Relaxed crystal structures

ScRh2Ge (I4/mmm), relaxed in r2SCAN:
{"group": "I4/mmm", "cell": {"a": 4.169, "c": 6.845}, "sites": [["Sc", "2a", 0, 0, 0], ["Rh", "4d", 0, 0.5, 0.25], ["Ge", "2b", 0, 0, 0.5]]}

Rh4Ga3Ge (Im-3m), relaxed in r2SCAN:
{"group": "Im-3m", "cell": {"a": 6.033}, "sites": [["Ge", "2a", 0, 0, 0], ["Ga", "6b", 0, 0.5, 0.5], ["Rh", "8c", 0.25, 0.25, 0.25]]}

Rh3Sn3Ge4 (Im-3m), relaxed in r2SCAN:
{"group": "Im-3m", "cell": {"a": 9.003}, "sites": [["Rh", "12e", 0.3312, 0, 0], ["Sn", "12d", 0.25, 0, 0.5], ["Ge", "16f", 0.1646, 0.1646, 0.1646]]}

Rh3Ga5Ge2 (I-43m), relaxed in r2SCAN:
{"group": "I-43m", "cell": {"a": 8.681}, "sites": [["Rh", "12e", 0.3424, 0, 0], ["Ga", "12d", 0.25, 0.5, 0], ["Ge", "8c", 0.1576, 0.1576, 0.1576], ["Ga", "8c", 0.8334, 0.8334, 0.8334]]}

Rh3Ga2Ge5 (I4/mmm), relaxed in r2SCAN:
{"group": "I4/mmm", "cell": {"a": 8.742, "c": 8.54}, "sites": [["Rh", "4e", 0, 0, 0.3375], ["Rh", "8i", 0.3418, 0, 0], ["Ga", "8j", 0.2521, 0.5, 0], ["Ge", "4d", 0, 0.5, 0.25], ["Ge", "16m", 0.1645, 0.1645, 0.1648]]}

Rh3Ga4Ge3 (R-3m), relaxed in PBEsol:
{"group": "R-3m", "cell": {"a": 12.203, "c": 7.501}, "sites": [["Rh", "18h", 0.115, 0.885, 0.2228], ["Ga", "18g", 0.246, 0, 0.5], ["Ga", "6c", 0, 0, 0.3262], ["Ge", "18h", 0.8914, 0.1086, 0.1113]]}

Rh3In4Ge3 (R-3m), relaxed in r2SCAN:
{"group": "R-3m", "cell": {"a": 12.913, "c": 7.823}, "sites": [["Rh", "18h", 0.114, 0.886, 0.2113], ["In", "18g", 0.2473, 0, 0.5], ["In", "6c", 0, 0, 0.3164], ["Ge", "18h", 0.892, 0.108, 0.1076]]}

Rh3Ga3Ge4 (I-42m), relaxed in r2SCAN:
{"group": "I-42m", "cell": {"a": 8.614, "c": 8.804}, "sites": [["Rh", "4e", 0, 0, 0.3455], ["Rh", "8f", 0.3427, 0, 0], ["Ge", "8g", 0.2517, 0, 0.5], ["Ga", "4d", 0, 0.5, 0.25], ["Ge", "8i", 0.1585, 0.1585, 0.1585], ["Ga", "8i", 0.8325, 0.8325, 0.8331]]}

Rh3Ga3Ge4 (R-3m), relaxed in r2SCAN:
{"group": "R-3m", "cell": {"a": 12.337, "c": 7.455}, "sites": [["Rh", "18h", 0.1139, 0.8861, 0.2353], ["Ge", "18g", 0.254, 0, 0.5], ["Ge", "6c", 0, 0, 0.3251], ["Ga", "18h", 0.8926, 0.1074, 0.1068]]}
